Relaxed surfaces of TlPbZrTaO6 (Pmn21)

Miller indices refer to the conventional cell with roughly a = 5.8 Å, b = 8.2 Å, c = 5.8 Å. A slab's termination, or an adsorbate's site, needn't be the most stable one. Unless it was free, the lattice is the bulk crystal's, which may come from another functional.

A (010) slab (48 O, 8 Pb, 8 Ta, 8 Tl and 8 Zr atoms), relaxed in r2SCAN with the first 32 atoms held:
80
Lattice="5.839 0 0 0 11.6172 0 0 0 31.4109" pbc="T T F"
O 1.549 1.522 13.632
O 4.547 1.467 13.628
O 1.549 4.287 13.632
O 4.547 4.341 13.628
O 1.549 7.331 13.632
O 4.547 7.276 13.628
O 1.549 10.095 13.632
O 4.547 10.15 13.628
Zr 2.898 0 13.772
Ta 0.001 2.904 13.752
Zr 2.898 5.809 13.772
Ta 0.001 8.713 13.752
O 0.109 2.904 15.705
O 0.109 8.713 15.705
Tl 0.002 0 15.8
Tl 2.922 2.904 15.8
Tl 0.002 5.809 15.8
Tl 2.922 8.713 15.8
O 3.029 0 15.895
O 3.029 5.809 15.895
Ta 2.921 0 17.848
Zr 5.818 2.904 17.828
Ta 2.921 5.809 17.848
Zr 5.818 8.713 17.828
O 1.628 1.437 17.973
O 4.468 1.382 17.968
O 1.628 4.371 17.973
O 4.468 4.426 17.968
O 1.628 7.246 17.973
O 4.468 7.191 17.968
O 1.628 10.18 17.973
O 4.468 10.235 17.968
Tl 2.561 2.904 7.054
Tl 5.538 0.337 7.244
Tl 5.538 5.471 7.244
O 0.107 2.904 7.594
O 3.042 0.215 7.696
O 3.042 5.594 7.696
Tl 2.985 8.713 7.675
Ta 2.894 0.014 9.513
Ta 2.894 5.795 9.513
O 1.602 7.287 9.512
O 4.449 7.26 9.509
O 1.602 10.138 9.512
O 4.449 10.166 9.509
Zr 5.811 2.904 9.556
O 4.49 1.339 9.78
O 1.61 1.442 9.812
O 1.61 4.366 9.812
O 4.49 4.47 9.78
Zr 0.014 8.713 9.774
Pb 5.546 0.156 11.639
Pb 2.632 2.904 11.628
Pb 5.546 5.652 11.639
O 0.186 2.904 11.749
O 3.147 5.922 11.665
O 0.16 8.713 11.705
O 3.147 11.504 11.665
Pb 2.799 8.713 11.843
Pb 2.9 2.904 19.677
O 3.018 0.122 19.934
O 3.018 5.686 19.934
O 0.188 8.713 19.896
O 0.139 2.904 19.955
Pb 5.776 6.216 20.095
Pb 5.776 11.21 20.095
Pb 2.711 8.713 20.27
Ta 0.051 2.904 21.791
Zr 2.95 0.111 21.886
Zr 2.95 5.697 21.886
O 1.516 7.284 21.867
O 4.48 7.26 21.859
O 1.516 10.142 21.867
O 4.48 10.166 21.859
O 4.521 1.514 22.029
O 4.521 4.295 22.029
O 1.475 1.525 22.066
O 1.475 4.284 22.066
Ta 0.005 8.713 22.305
O 0.007 8.713 24.028

A (010) slab (24 O, 4 Pb, 4 Ta, 4 Tl and 4 Zr atoms), relaxed in r2SCAN with the first 20 atoms held:
40
Lattice="5.8086 0 0 0 5.839 0 0 0 29.5006" pbc="T T F"
O 2.904 0.109 11.528
Tl 0 0.002 11.623
Tl 2.904 2.922 11.623
O 0 3.029 11.717
Ta 0 2.921 13.671
Zr 2.904 5.818 13.651
O 1.437 1.628 13.795
O 4.371 1.628 13.795
O 1.382 4.468 13.791
O 4.426 4.468 13.791
O 2.904 0.202 15.745
Pb 2.904 2.678 15.745
O 0 3.122 15.705
Pb 0 5.598 15.706
O 1.522 1.549 17.66
O 4.287 1.549 17.66
O 1.467 4.547 17.656
O 4.341 4.547 17.656
Ta 2.904 0.001 17.78
Zr 0 2.898 17.8
O 0 3.158 7.549
O 2.904 0.175 7.579
Pb 2.904 2.418 7.594
Pb 0 5.351 7.58
O 1.566 1.575 9.427
O 4.243 1.575 9.427
O 1.418 4.574 9.452
O 4.39 4.574 9.452
Ta 2.904 5.787 9.543
Zr 0 2.846 9.564
O 2.904 0.089 19.783
O 0 3.026 19.923
Tl 0 0.057 19.995
Tl 2.904 2.958 19.992
Zr 2.904 0.032 21.794
Ta 0 2.982 21.783
O 1.401 1.647 22.019
O 4.408 1.647 22.019
O 1.403 4.462 22.021
O 4.405 4.462 22.021

A (101) slab (36 O, 6 Pb, 6 Ta, 6 Tl and 6 Zr atoms), relaxed in r2SCAN with the first 20 atoms held:
60
Lattice="8.2054 0 0 0 8.2362 0 0 0 25.6076" pbc="T T F"
Pb 4.083 0.171 11.618
Pb 4.122 4.289 11.618
O 2.168 1.946 11.801
Tl 0 4.116 11.79
O 6.038 6.065 11.801
Tl 0 8.235 11.79
O 6.033 1.95 11.917
O 2.172 6.069 11.917
Ta 6.157 2.047 13.848
Zr 2.028 2.063 13.832
Ta 2.048 6.166 13.848
Zr 6.177 6.181 13.832
O 8.111 1.971 13.924
O 0.095 6.089 13.924
O 4.123 1.905 13.99
O 6.033 3.978 13.955
O 2.168 4.093 13.96
O 4.083 6.023 13.99
O 2.172 8.096 13.955
O 6.038 8.211 13.96
Tl 8.113 0.475 7.322
Tl 0.092 4.593 7.322
Pb 4.136 0.477 7.776
O 5.991 1.808 7.754
O 2.301 2.006 7.826
Pb 4.069 4.595 7.776
O 2.214 5.926 7.754
O 5.904 6.124 7.826
O 0.092 1.947 9.636
O 8.114 6.065 9.636
Ta 2.029 2.098 9.689
Zr 6.212 2.12 9.709
Zr 1.993 6.238 9.709
Ta 6.177 6.216 9.689
O 2.184 0.002 9.782
O 4.094 1.846 9.831
O 2.187 3.998 9.849
O 6.021 4.12 9.782
O 4.112 5.964 9.831
O 6.018 8.116 9.849
Pb 4.15 0.107 15.848
Pb 4.055 4.225 15.848
O 6.027 1.945 15.951
O 2.155 1.958 16.009
O 2.178 6.063 15.951
O 6.05 6.076 16.009
Tl 0.003 4.078 16.089
Tl 8.203 8.196 16.089
Ta 2.074 2.011 17.864
Zr 6.149 2.042 17.914
Ta 6.132 6.129 17.864
Zr 2.056 6.16 17.914
O 4.047 1.93 18.103
O 0.098 1.957 18.111
O 2.099 3.939 18.075
O 6.118 4.089 18.093
O 4.159 6.048 18.103
O 8.108 6.075 18.111
O 6.107 8.057 18.075
O 2.087 8.207 18.093
